Relaxed point defects in CuP10 (P-1)

Each is one defect in a periodic cell, named by the atoms that it adds and removes. Nearby atoms may have rearranged, and its site needn't be the most stable one. Unless it was free, the lattice is the bulk crystal's, which may come from another functional.

One Cu vacancy (Cu7P80, charge +1), loosely relaxed in r2SCAN+rVV10:
87
Lattice="-5.7464 11.5132 -0.2522 0.0907 -6.8678 11.1085 8.4814 11.304 -0.3186" pbc="T T T"
P 2.82 12.889 -0.249
P 5.084 13.098 -0.196
P 0.524 17.87 -0.238
P -4.337 13.206 -0.095
P -2.116 13.419 -0.02
P -0.861 6.538 0.128
P 4.407 7.562 0.343
P 1.97 19.476 0.357
P -2.694 7.779 0.478
P 0.648 8.102 0.672
P 2.315 13.444 1.846
P 0.448 16.73 1.776
P 5.457 13.592 1.925
P -1.634 13.562 2.118
P -0.885 5.406 2.156
P 0.861 1.931 2.293
P 4.683 8.142 2.438
Cu 0.394 14.519 2.373
P -4.385 11.305 2.463
P -2.042 11.408 2.509
P 3.816 14.873 2.455
P -2.317 8.36 2.562
P 6.98 8.413 2.629
P 2.828 11.382 2.575
P 5.085 11.497 2.625
Cu -0.999 3.183 2.717
P -0.021 8.589 2.709
P 4.352 6.04 2.946
P 1.982 17.913 2.889
P -2.724 6.275 3.084
P 0.667 6.571 3.264
P 2.434 2.972 3.556
P 0.403 14.56 4.637
P 2.304 11.538 4.741
P -1.566 11.684 4.665
Cu 3.85 14.859 4.742
P 5.507 11.673 4.801
P 0.841 0.066 4.874
P -0.947 3.265 4.988
P 4.809 6.192 5.088
P -2.254 6.422 5.217
P 7.074 6.363 5.228
P 2.851 9.439 5.239
P -4.319 9.538 5.273
P -0.001 6.57 5.355
P 5.107 9.574 5.367
P -2.073 9.678 5.398
P 2.458 1.46 5.457
Cu 0.377 12.455 5.461
P 1.946 15.803 5.498
P 3.842 12.778 5.628
P 4.445 4.104 5.689
Cu -0.96 1.127 5.757
P -2.663 4.323 5.774
P 0.598 4.506 5.891
P 2.194 9.396 7.329
P 5.564 9.709 7.502
P -1.569 9.847 7.52
P 0.781 -1.963 7.619
P 4.915 4.337 7.84
P 2.907 7.371 7.844
P 0.385 12.459 7.753
Cu 2.453 1.511 7.879
P 7.177 4.437 7.914
Cu 3.835 12.78 7.901
P -2.27 4.468 7.956
P -0.017 4.636 8.019
P -4.255 7.534 7.961
P 5.206 7.618 8.011
P -0.931 1.106 8.054
P -1.955 7.774 8.12
P 3.739 10.565 8.437
P 1.905 13.871 8.376
P 4.503 2.256 8.507
P 2.349 -0.734 8.608
P -2.61 2.354 8.612
P 0.555 2.554 8.644
P 2.21 7.845 9.874
P 5.53 8.223 10.093
P 0.794 -3.378 10.226
P -1.615 8.5 10.18
P 3.68 9.44 10.447
P 2.286 -1.772 10.704
P 4.839 2.698 10.65
P -2.189 2.871 10.71
P 7.105 2.908 10.716
P 0.08 3.059 10.767

One Cu vacancy (Cu7P80, charge -1), loosely relaxed in r2SCAN+rVV10:
87
Lattice="-5.7464 11.5132 -0.2522 0.0907 -6.8678 11.1085 8.4814 11.304 -0.3186" pbc="T T T"
P 2.796 12.869 -0.231
P -4.312 12.994 -0.224
P 5.051 13.098 -0.188
P -2.051 13.208 -0.172
P 0.554 17.922 -0.208
P -0.836 6.507 0.074
P 4.437 7.611 0.392
P -2.687 7.725 0.411
P 2.006 19.536 0.368
P 0.637 8.102 0.652
P 0.486 16.785 1.799
P 2.294 13.446 1.865
P 5.437 13.579 1.932
P -1.664 13.7 1.945
P 0.922 2.047 2.123
P -0.898 5.374 2.085
Cu 0.378 14.566 2.352
P 4.753 8.212 2.474
P -2.364 8.319 2.496
P 3.8 14.849 2.509
Cu -0.997 3.153 2.634
P 2.802 11.386 2.6
P -4.31 11.5 2.612
P 5.048 11.492 2.641
P 2.434 3.464 2.725
P 7.048 8.469 2.651
P -0.069 8.569 2.678
P -2.052 11.617 2.666
P 2.027 17.957 2.905
P 4.408 6.124 2.992
P -2.721 6.232 3.022
P 0.653 6.545 3.187
P 0.384 14.585 4.626
P 2.297 11.569 4.782
P 5.464 11.674 4.828
P -1.612 11.783 4.846
Cu 3.829 14.79 4.81
P -0.99 3.169 4.905
P 0.899 0.149 5.033
Cu 2.464 3.442 5.012
P 4.876 6.269 5.124
P -2.243 6.365 5.154
P 7.132 6.394 5.249
P 2.806 9.45 5.244
P 0.013 6.495 5.28
P -4.291 9.56 5.27
P 5.066 9.575 5.382
P -2.035 9.69 5.4
Cu 0.383 12.509 5.524
P 1.93 15.808 5.522
P 4.456 4.178 5.687
P -2.654 4.276 5.74
Cu -1 1.087 5.793
P 0.569 4.393 5.774
P 3.834 12.715 5.767
P 2.457 1.368 5.911
P 2.157 9.371 7.335
P -1.563 9.828 7.533
P 5.481 9.75 7.524
P 0.803 -2.01 7.612
P 2.899 7.349 7.824
P 0.479 12.533 7.812
P 4.857 4.338 7.867
P -2.193 4.443 7.908
P 7.109 4.489 7.934
P 0.071 4.554 7.947
P -4.211 7.481 7.864
P 5.182 7.646 8.011
P -1.916 7.738 8.043
P -0.98 1.094 8.082
Cu 2.475 1.382 8.18
P 1.979 13.994 8.418
P 3.637 10.594 8.478
P 4.529 2.24 8.579
P -2.648 2.374 8.583
P 2.351 -0.838 8.714
P 0.553 2.489 8.682
P 2.172 7.793 9.849
P 0.822 -3.571 10.142
P 5.483 8.224 10.1
P -1.599 8.336 10.126
P 3.61 9.395 10.431
P 2.287 -1.972 10.721
P 4.87 2.745 10.696
P -2.232 2.849 10.696
P 7.127 2.979 10.749
P 0.034 3.055 10.77

One P vacancy (Cu8P79, charge +1), loosely relaxed in r2SCAN+rVV10:
87
Lattice="-5.7464 11.5132 -0.2522 0.0907 -6.8678 11.1085 8.4814 11.304 -0.3186" pbc="T T T"
P 2.825 12.894 -0.278
P 0.552 17.955 -0.284
P 5.087 13.102 -0.229
P -0.833 6.481 0.138
P 4.428 7.648 0.308
P 1.997 19.566 0.323
P -2.688 7.708 0.474
P 0.632 8.093 0.704
P 0.468 16.803 1.71
P 2.302 13.469 1.806
P -1.677 13.671 1.808
P 5.45 13.588 1.904
P -0.945 5.398 2.172
Cu 0.359 14.566 2.221
P 4.708 8.229 2.398
P 3.812 14.879 2.434
P -2.376 8.35 2.546
P 2.512 3.588 2.6
P 7.005 8.492 2.6
P 2.777 11.402 2.551
P 5.037 11.505 2.609
P -2.13 11.64 2.638
P -0.071 8.586 2.725
Cu -1.081 3.219 2.793
P 1.376 0.12 2.931
P 0.924 2.273 2.895
P 4.361 6.13 2.861
P 1.973 17.979 2.859
P -2.76 6.28 3.109
P 0.623 6.549 3.236
P 0.309 14.541 4.494
P 2.24 11.564 4.718
Cu 3.772 14.869 4.729
P 5.451 11.654 4.789
P -1.666 11.783 4.817
Cu 2.307 3.283 4.879
P -1.157 3.177 5.045
P 4.742 6.219 5.008
P 0.839 0.039 5.146
P -2.256 6.415 5.232
P 7.005 6.382 5.18
P 2.761 9.455 5.213
P 0.002 6.489 5.332
P 5.016 9.56 5.321
P -4.305 9.445 5.426
P -2.051 9.686 5.392
P 1.828 15.797 5.399
P 4.352 4.1 5.543
Cu 0.335 12.505 5.454
P 3.795 12.779 5.609
P -2.764 4.35 5.849
P 0.472 4.37 5.819
Cu -1.047 1.053 5.86
P 2.395 1.305 5.962
P 2.155 9.417 7.32
P 5.529 9.693 7.44
P -1.45 9.902 7.478
P 4.774 4.304 7.748
P 0.379 12.498 7.741
P 0.95 -2.188 7.849
P 7.029 4.466 7.806
P 2.866 7.384 7.808
Cu 3.795 12.804 7.883
P -2.239 4.448 8.01
P 0.026 4.529 8.001
P -3.825 7.351 8.041
P 5.165 7.612 7.96
P -1.569 7.812 8.035
P -1.01 1.038 8.14
Cu 2.425 1.336 8.22
P 1.868 13.945 8.328
P 3.725 10.574 8.406
P 4.462 2.242 8.532
P -2.644 2.343 8.659
P 0.513 2.449 8.726
P 2.468 -0.88 8.774
P 2.223 7.848 9.851
P 5.543 8.213 10.034
P -1.199 8.433 10.113
P 3.698 9.44 10.414
P 1.594 -3.947 10.489
P 4.867 2.784 10.63
P 7.128 3 10.679
P 2.639 -1.938 10.773
P -2.253 2.838 10.769
P 0.014 3.04 10.813
P -2.142 6.53 10.763

One P vacancy (Cu8P79, charge -1), loosely relaxed in r2SCAN+rVV10:
87
Lattice="-5.7464 11.5132 -0.2522 0.0907 -6.8678 11.1085 8.4814 11.304 -0.3186" pbc="T T T"
P 2.874 12.887 -0.237
P 5.13 13.126 -0.2
P 0.523 17.86 -0.187
P -0.808 6.604 0.135
P 4.441 7.585 0.431
P 2.028 19.443 0.359
P -2.668 7.816 0.496
P 0.656 8.203 0.713
P -1.505 13.554 1.782
P 0.488 16.734 1.826
P 2.383 13.466 1.856
P 5.554 13.597 1.914
P 1.115 2.2 2.039
P -0.846 5.436 2.109
Cu 0.453 14.511 2.347
P 3.904 14.875 2.447
P 4.818 8.2 2.504
P -4.209 11.578 2.502
Cu -0.864 3.188 2.584
P -2.326 8.39 2.587
P 7.119 8.415 2.645
P 2.881 11.398 2.579
P 5.14 11.508 2.636
P 2.723 3.451 2.716
P -1.952 11.616 2.667
P -0.038 8.633 2.755
P 2.064 17.898 2.901
P 4.432 6.122 3.03
P -2.667 6.282 3.057
P 0.702 6.599 3.227
P 0.434 14.548 4.611
P 2.334 11.543 4.747
Cu 3.896 14.842 4.731
P 5.563 11.668 4.814
P 0.964 0.175 4.924
P -0.905 3.177 4.868
P -1.575 11.721 4.871
Cu 2.54 3.445 4.989
P 4.933 6.241 5.155
P -2.195 6.372 5.193
P 2.891 9.437 5.232
P -4.251 9.568 5.185
P 7.19 6.357 5.253
P 0.065 6.507 5.323
P 5.144 9.577 5.387
Cu 0.424 12.471 5.511
P 1.987 15.767 5.502
P -2.017 9.66 5.566
P 3.885 12.767 5.628
P 4.521 4.144 5.696
P -2.584 4.266 5.703
Cu -0.92 1.108 5.784
P 0.639 4.398 5.765
P 2.505 1.366 5.874
P 2.208 9.366 7.313
P 0.67 -1.999 7.452
P 5.575 9.739 7.529
P 1.449 15.917 7.676
P 2.966 7.355 7.838
P -4.413 7.493 7.774
P -1.756 9.782 7.766
P 0.436 12.439 7.796
P 4.941 4.297 7.875
P -2.181 4.435 7.882
P 0.071 4.566 7.936
Cu 3.877 12.78 7.897
P -0.911 1.093 8.086
Cu 2.467 1.394 8.137
P 5.251 7.649 8.055
P -2.184 7.694 8.29
P 3.722 10.562 8.434
P 1.945 13.852 8.401
P 4.532 2.202 8.58
P -2.568 2.358 8.622
P 2.101 -0.807 8.677
P 0.584 2.525 8.699
P 2.2 7.801 9.85
P 0.428 -3.629 9.991
P 5.515 8.285 10.139
P 3.624 9.434 10.442
P -2.313 8.164 10.5
P 1.698 -1.889 10.61
P 4.918 2.701 10.699
P -2.216 2.922 10.729
P 7.182 2.897 10.747
P 0.043 3.131 10.784
P -3.839 6.512 10.766

One P vacancy (Cu8P79, charge -3), loosely relaxed in r2SCAN+rVV10:
87
Lattice="-5.7464 11.5132 -0.2522 0.0907 -6.8678 11.1085 8.4814 11.304 -0.3186" pbc="T T T"
P 2.784 12.875 -0.238
P -4.324 13.05 -0.189
P 5.034 13.065 -0.213
P 0.564 17.845 -0.174
P -2.056 13.239 -0.136
P -0.858 6.498 0.09
P 4.385 7.349 0.252
P -2.716 7.712 0.439
P 2.1 19.471 0.43
P 0.63 8.083 0.655
P 2.254 13.485 1.847
P 5.421 13.543 1.906
P 0.36 16.901 1.863
P -1.65 13.759 1.97
P -0.929 5.366 2.099
P 0.941 2.096 2.163
Cu 0.371 14.669 2.352
P -2.382 8.323 2.518
P 3.803 14.856 2.459
Cu -1.021 3.139 2.635
P 2.763 11.396 2.578
P 5.011 11.43 2.609
P -4.314 11.526 2.611
P -0.074 8.549 2.683
P 7.393 8.497 2.72
P -2.058 11.669 2.684
P 2.452 3.535 2.754
P 4.379 6.488 2.86
P 2.139 17.947 2.922
P -2.758 6.235 3.033
P 0.643 6.521 3.185
P 0.375 14.59 4.624
Cu 3.81 14.837 4.746
P 2.252 11.541 4.755
P 5.465 11.633 4.785
P -1.008 3.163 4.908
P -1.617 11.812 4.86
P 0.904 0.145 5.039
Cu 2.48 3.473 5.045
P 4.848 6.286 4.978
P -2.263 6.36 5.163
P 7.133 6.409 5.232
P 2.83 9.418 5.188
P -0.006 6.482 5.278
P 5.086 9.521 5.304
P -4.281 9.559 5.304
P -2.024 9.717 5.424
Cu 0.379 12.528 5.529
P 1.918 15.829 5.508
P 3.815 12.754 5.63
P 4.487 4.245 5.688
P -2.681 4.266 5.723
Cu -1.018 1.077 5.779
P 0.556 4.383 5.779
P 2.444 1.389 5.922
P 2.174 9.352 7.285
P 5.524 9.664 7.453
P -1.53 9.853 7.554
P 0.839 -1.958 7.656
P 2.892 7.331 7.81
P 0.379 12.46 7.81
P 4.893 4.308 7.869
P -2.244 4.434 7.9
P 7.143 4.426 7.938
P 0.01 4.546 7.95
P -4.22 7.526 7.908
Cu 3.798 12.775 7.903
P 5.182 7.571 7.97
P -0.995 1.071 8.071
P -1.915 7.769 8.074
Cu 2.459 1.424 8.19
P 3.712 10.538 8.406
P 1.877 13.875 8.443
P -2.643 2.344 8.613
P 4.507 2.248 8.663
P 0.524 2.479 8.678
P 2.405 -0.786 8.769
P 2.183 7.825 9.843
P 5.489 8.191 10.058
P 0.853 -3.495 10.19
P -1.563 8.352 10.154
P 3.643 9.423 10.411
P -2.25 2.836 10.729
P 2.352 -1.895 10.756
P 4.846 2.535 10.825
P 7.102 2.859 10.813
P 0.01 3.033 10.776

One interstitial Cu atom (Cu9P80, charge +1), relaxed in r2SCAN+rVV10:
89
Lattice="-5.7464 11.5132 -0.2522 0.0907 -6.8678 11.1085 8.4814 11.304 -0.3186" pbc="T T T"
P 2.776 12.903 -0.248
P -4.309 12.99 -0.15
P 5.04 13.093 -0.205
P 0.528 17.952 -0.242
P -2.047 13.164 -0.101
P -0.932 6.505 0.046
P 4.438 7.689 0.377
P 2.011 19.526 0.365
P -2.729 7.766 0.479
P 0.614 8.059 0.604
P 0.469 16.786 1.764
P 2.286 13.47 1.85
P 5.428 13.573 1.915
P -1.02 5.325 2.05
P -1.64 13.625 2.013
Cu 2.415 5.408 2.059
P 0.893 1.967 2.202
Cu 0.37 14.573 2.362
P 3.806 14.881 2.448
P 4.76 8.261 2.463
P -2.311 8.33 2.557
P 7.051 8.475 2.644
P 2.768 11.406 2.595
P 5.03 11.503 2.645
Cu -1.014 3.116 2.654
P 0.004 8.501 2.661
P -4.323 11.439 2.705
P -2.047 11.564 2.755
P 2.432 3.312 2.912
P 4.409 6.16 2.941
P 1.996 17.953 2.898
P -2.76 6.261 3.076
P 0.599 6.411 3.092
P 0.384 14.589 4.634
Cu 3.832 14.879 4.738
P 2.263 11.575 4.767
P 5.476 11.679 4.818
P -0.993 3.15 4.925
P -1.618 11.76 4.932
P 0.899 0.118 5.13
P 4.811 6.265 5.108
Cu 2.47 3.386 5.161
P -2.177 6.373 5.182
P 0.096 6.449 5.249
P 7.069 6.413 5.236
P 2.803 9.469 5.249
P -4.289 9.544 5.419
P 5.059 9.59 5.37
P -2.023 9.674 5.517
Cu 0.378 12.522 5.55
P 1.928 15.836 5.495
P 3.818 12.801 5.64
P 4.462 4.173 5.712
P -2.645 4.289 5.735
Cu -1.009 1.085 5.835
P 0.568 4.354 5.811
P 2.456 1.323 6.026
P 2.164 9.423 7.342
P 5.54 9.722 7.499
P -1.537 9.852 7.648
P 0.824 -1.93 7.773
P 2.873 7.395 7.844
P 0.398 12.537 7.836
P 4.904 4.4 7.877
P -2.23 4.463 7.915
P 7.165 4.494 7.92
Cu 3.82 12.808 7.911
P 0.028 4.581 7.969
P -4.231 7.554 8.016
P 5.173 7.634 8.003
P -0.982 1.104 8.122
P -1.913 7.76 8.128
Cu 2.472 1.441 8.289
P 3.722 10.586 8.442
P 1.923 13.947 8.415
P 4.516 2.331 8.615
P -2.629 2.384 8.646
P 0.529 2.527 8.719
P 2.406 -0.767 8.865
P 2.19 7.868 9.877
P 5.51 8.215 10.087
P -1.521 8.284 10.214
P 0.855 -3.514 10.315
P 3.672 9.452 10.45
P 4.917 2.826 10.723
P -2.243 2.881 10.764
P 7.183 2.994 10.766
P 0.022 3.063 10.815
P 2.413 -1.993 10.877

One interstitial Cu atom (Cu9P80, charge -1), relaxed in r2SCAN+rVV10:
89
Lattice="-5.7464 11.5132 -0.2522 0.0907 -6.8678 11.1085 8.4814 11.304 -0.3186" pbc="T T T"
P 2.814 12.887 -0.242
P -4.33 12.977 -0.184
P 5.062 13.12 -0.203
P -2.058 13.162 -0.163
P 0.452 17.907 -0.25
P -0.863 6.478 0.052
P 1.961 19.489 0.306
P -2.692 7.726 0.442
P 4.39 7.663 0.437
P 0.626 8.051 0.617
Cu 2.42 6.39 1.357
P 0.418 16.768 1.74
P 2.293 13.455 1.852
P 5.447 13.592 1.915
P -0.949 5.341 2.048
P -1.657 13.654 1.951
P 0.92 2.001 2.17
Cu 0.372 14.558 2.336
P 4.792 8.24 2.51
P -2.332 8.316 2.529
P 3.804 14.877 2.453
Cu -0.991 3.138 2.638
P 7.07 8.444 2.61
P 2.793 11.392 2.593
P 5.04 11.509 2.636
P -0.054 8.547 2.652
P -4.324 11.453 2.651
P -2.059 11.578 2.688
P 2.448 3.417 2.765
P 4.362 6.124 2.947
P 1.987 17.917 2.861
P -2.72 6.233 3.061
P 0.65 6.498 3.079
P 0.38 14.587 4.604
Cu 3.837 14.873 4.736
P 2.257 11.566 4.767
P 5.48 11.686 4.813
P -0.977 3.168 4.903
P -1.626 11.762 4.862
Cu 2.47 3.405 5.029
P 0.894 0.116 5.074
P 4.829 6.263 5.139
P -2.17 6.379 5.177
P 7.081 6.399 5.21
P 0.084 6.475 5.253
P -4.292 9.537 5.346
P 2.814 9.466 5.258
P 5.062 9.595 5.38
P -2.027 9.666 5.426
Cu 0.365 12.523 5.519
P 1.929 15.83 5.48
P 3.815 12.799 5.636
P 4.454 4.162 5.684
P -2.637 4.291 5.731
Cu -0.999 1.099 5.805
P 0.593 4.379 5.768
P 2.453 1.347 5.941
P 2.169 9.41 7.353
P 5.544 9.742 7.514
P -1.534 9.854 7.558
P 0.817 -1.963 7.699
P 0.384 12.507 7.802
P 4.886 4.362 7.861
P -2.208 4.461 7.907
P 7.139 4.487 7.9
P 0.041 4.585 7.945
P 2.904 7.387 7.857
Cu 3.817 12.811 7.905
P -4.252 7.523 7.981
P 5.195 7.65 8.021
P -0.978 1.095 8.087
P -1.925 7.754 8.061
Cu 2.455 1.401 8.207
P 1.902 13.943 8.387
P 3.716 10.592 8.451
P 4.488 2.277 8.591
P -2.623 2.383 8.632
P 0.54 2.516 8.673
P 2.409 -0.8 8.778
P 2.191 7.848 9.886
P -1.554 8.294 10.149
P 5.51 8.261 10.11
P 0.814 -3.536 10.278
P 3.645 9.459 10.459
P 2.381 -1.945 10.746
P 4.874 2.809 10.695
P -2.21 2.859 10.743
P 7.128 2.976 10.733
P 0.037 3.094 10.762

One interstitial Cu atom (Cu9P80, charge -3), loosely relaxed in r2SCAN+rVV10:
89
Lattice="-5.7464 11.5132 -0.2522 0.0907 -6.8678 11.1085 8.4814 11.304 -0.3186" pbc="T T T"
P 2.803 12.863 -0.224
P -4.324 12.963 -0.236
P 5.037 13.097 -0.172
P -2.058 13.164 -0.196
P 0.516 17.854 -0.2
P -0.821 6.383 0.058
P 4.365 7.506 0.26
P -2.782 7.708 0.368
P 1.978 19.523 0.384
P 0.754 7.991 0.481
P 0.444 16.757 1.734
P 2.272 13.436 1.859
P 5.449 13.621 1.931
P -1.671 13.652 1.927
P -0.874 5.358 1.969
P 0.922 2.013 2.118
Cu 0.361 14.554 2.331
P 4.549 8.057 2.368
P -2.675 8.264 2.433
P 3.769 14.88 2.465
Cu -0.984 3.159 2.599
P 0.488 8.462 2.596
P -4.305 11.451 2.591
P -2.038 11.556 2.642
P 2.444 3.431 2.727
P 7.064 8.451 2.662
P 2.867 11.378 2.688
P 5.061 11.548 2.683
P 4.347 5.973 2.948
P 2.015 17.973 2.925
P -2.761 6.189 2.982
Cu 2.636 9.067 2.993
P 0.805 6.357 3.111
P 0.346 14.619 4.613
P 2.26 11.659 4.843
P -1.626 11.77 4.825
Cu 3.815 14.926 4.76
P -0.976 3.198 4.88
P 5.5 11.745 4.865
P 0.894 0.113 5.013
Cu 2.449 3.411 5.016
P 4.805 6.289 5.106
P -2.197 6.414 5.093
P 0.083 6.5 5.187
P -4.29 9.519 5.241
P 7.068 6.437 5.252
P 2.893 9.568 5.262
P -2.022 9.668 5.365
P 5.088 9.657 5.449
P 1.895 15.856 5.51
Cu 0.336 12.57 5.551
P 4.424 4.193 5.7
P -2.63 4.339 5.708
P 3.836 12.864 5.694
Cu -0.97 1.136 5.807
P 0.573 4.414 5.771
P 2.442 1.341 5.906
P 2.158 9.454 7.403
P -1.602 9.825 7.514
P 0.793 -2.041 7.581
P 5.565 9.758 7.596
P -4.219 7.456 7.84
P 0.359 12.505 7.821
P 4.85 4.364 7.881
P -2.202 4.488 7.89
P 7.106 4.484 7.935
P 0.051 4.601 7.942
P 2.889 7.434 7.886
P -1.926 7.724 8.01
P 5.191 7.656 8.036
Cu 3.817 12.845 7.962
P -0.969 1.122 8.088
Cu 2.429 1.376 8.181
P 1.869 13.934 8.434
P 3.699 10.603 8.515
P 4.459 2.269 8.59
P -2.603 2.419 8.646
P 2.316 -0.851 8.723
P 0.537 2.539 8.687
P 2.191 7.868 9.922
P 0.814 -3.604 10.125
P 5.54 8.223 10.125
P -1.608 8.294 10.103
P 3.668 9.459 10.495
P 2.273 -1.989 10.708
P 4.815 2.726 10.721
P -2.205 2.86 10.77
P 0.075 3.031 10.806
P 7.076 2.962 10.784

One interstitial Cu atom (Cu9P80, charge -2, atomic moments summing to 0.4 μB), loosely relaxed in r2SCAN+rVV10:
89
Lattice="-5.7464 11.5132 -0.2522 0.0907 -6.8678 11.1085 8.4814 11.304 -0.3186" pbc="T T T"
P 2.794 12.873 -0.229
P -4.321 12.963 -0.238
P 5.039 13.097 -0.172
P -2.057 13.17 -0.195
P 0.524 17.885 -0.197
P -0.841 6.396 0.065
P 4.365 7.519 0.285
P -2.785 7.714 0.381
P 1.963 19.536 0.402
P 0.757 7.979 0.477
P 0.456 16.767 1.773
P 2.27 13.446 1.855
P -1.676 13.649 1.928
P 5.448 13.627 1.931
P -0.887 5.364 1.978
P 0.918 2.012 2.115
Cu 0.355 14.553 2.345
P 4.565 8.083 2.388
P -2.677 8.272 2.449
P 3.773 14.888 2.464
Cu -0.984 3.162 2.597
P 0.496 8.461 2.591
P -4.317 11.446 2.584
P -2.048 11.554 2.639
P 2.438 3.426 2.722
P 7.007 8.469 2.671
P 2.866 11.397 2.687
P 5.069 11.557 2.69
P 1.991 17.987 2.93
P 4.343 5.997 2.956
P -2.769 6.198 2.995
Cu 2.636 9.081 2.997
P 0.8 6.354 3.111
P 0.35 14.606 4.619
P 2.281 11.665 4.842
P -1.631 11.754 4.818
Cu 3.819 14.932 4.758
P -0.978 3.201 4.879
P 5.508 11.754 4.867
P 0.894 0.113 5.009
Cu 2.448 3.408 5.013
P 4.802 6.269 5.102
P -2.196 6.419 5.104
P 0.085 6.5 5.188
P -4.299 9.518 5.237
P 7.059 6.426 5.26
P 2.906 9.573 5.272
P -2.028 9.652 5.357
P 5.111 9.666 5.448
Cu 0.339 12.542 5.533
P 1.895 15.845 5.51
P 4.421 4.177 5.699
P -2.629 4.343 5.713
P 3.845 12.873 5.697
Cu -0.964 1.139 5.806
P 0.573 4.413 5.77
P 2.444 1.335 5.901
P 2.168 9.432 7.382
P -1.594 9.808 7.5
P 0.798 -2.034 7.583
P 5.566 9.765 7.595
P -4.225 7.457 7.84
P 0.366 12.499 7.813
P 4.855 4.354 7.877
P -2.206 4.488 7.894
P 7.11 4.478 7.936
P 0.05 4.59 7.939
P 2.908 7.415 7.871
P -1.929 7.714 8.006
P 5.202 7.66 8.041
Cu 3.823 12.844 7.962
P -0.968 1.116 8.086
Cu 2.434 1.372 8.176
P 1.872 13.926 8.431
P 3.703 10.6 8.499
P 4.462 2.26 8.579
P -2.598 2.416 8.647
P 2.329 -0.856 8.711
P 0.542 2.531 8.682
P 2.195 7.861 9.904
P 0.812 -3.603 10.124
P 5.535 8.223 10.132
P -1.611 8.297 10.097
P 3.667 9.454 10.49
P 2.271 -1.995 10.705
P 4.816 2.716 10.71
P -2.206 2.861 10.771
P 0.076 3.016 10.8
P 7.072 2.966 10.777

One interstitial P atom (Cu8P81, charge +1), loosely relaxed in r2SCAN+rVV10:
89
Lattice="-5.7464 11.5132 -0.2522 0.0907 -6.8678 11.1085 8.4814 11.304 -0.3186" pbc="T T T"
P 2.787 12.917 -0.228
P -2.096 13.005 -0.245
P 5.05 13.131 -0.175
P 0.458 17.898 -0.15
P -0.729 6.517 0.165
P -2.628 7.685 0.434
P 1.975 19.473 0.387
P 4.384 7.631 0.464
P 0.676 8.164 0.736
P 2.228 5.191 1.356
P -1.649 13.652 1.826
P 2.27 13.481 1.863
P 5.414 13.635 1.938
P 0.397 16.806 1.869
P 0.789 1.997 2.015
P -0.799 5.444 2.178
Cu 0.333 14.58 2.346
P -2.36 8.349 2.511
P 4.744 8.267 2.538
P 3.77 14.916 2.464
P 2.372 3.391 2.646
P 2.781 11.414 2.591
P 5.042 11.54 2.642
P -2.104 11.629 2.643
Cu -1.024 3.213 2.654
P 7.062 8.46 2.671
P -0.087 8.669 2.745
P 1.359 0.008 2.852
P 2.003 17.936 2.928
P -2.691 6.253 3.055
P 4.384 6.212 3.153
P 0.642 6.687 3.374
P 0.332 14.586 4.622
Cu 3.814 14.864 4.749
P 2.254 11.564 4.761
P 5.467 11.684 4.82
P -1.65 11.792 4.821
P -1.004 3.216 4.926
P 0.845 0.174 5.028
Cu 2.43 3.501 4.954
P -2.282 6.408 5.198
P -4.353 9.568 5.22
P 4.918 6.324 5.254
P 7.16 6.382 5.296
P 2.806 9.461 5.261
P -2.094 9.692 5.34
P -0.058 6.58 5.418
P 5.063 9.587 5.385
Cu 0.343 12.506 5.518
P 1.909 15.781 5.511
P 3.804 12.79 5.643
P 4.437 4.208 5.709
Cu -1.027 1.134 5.812
P -2.686 4.31 5.752
P 0.541 4.457 5.799
P 2.423 1.399 5.88
P 2.165 9.411 7.354
P -1.587 9.708 7.47
P 5.542 9.72 7.517
P 0.747 -2.077 7.564
P -4.285 7.359 7.692
P -1.998 7.569 7.823
P 0.36 12.444 7.808
P 4.845 4.307 7.895
P -2.215 4.436 7.923
P 7.107 4.408 7.929
P 2.891 7.389 7.869
Cu 3.812 12.795 7.911
P 0.052 4.548 7.978
P -0.983 1.07 8.099
P 5.187 7.637 8.053
Cu 2.438 1.33 8.161
P 3.717 10.58 8.45
P 1.878 13.862 8.412
P 4.473 2.213 8.607
P -2.627 2.353 8.636
P 2.33 -0.936 8.679
P 0.537 2.475 8.706
P 2.181 7.866 9.889
P -1.547 8.045 9.91
P 0.707 -3.821 9.986
P 5.503 8.26 10.128
P 2.32 -2.397 10.492
P 3.648 9.469 10.466
P 4.858 2.739 10.719
P -2.217 2.821 10.751
P 7.118 2.916 10.757
P 0.04 3.071 10.797
P -4.287 5.941 10.816
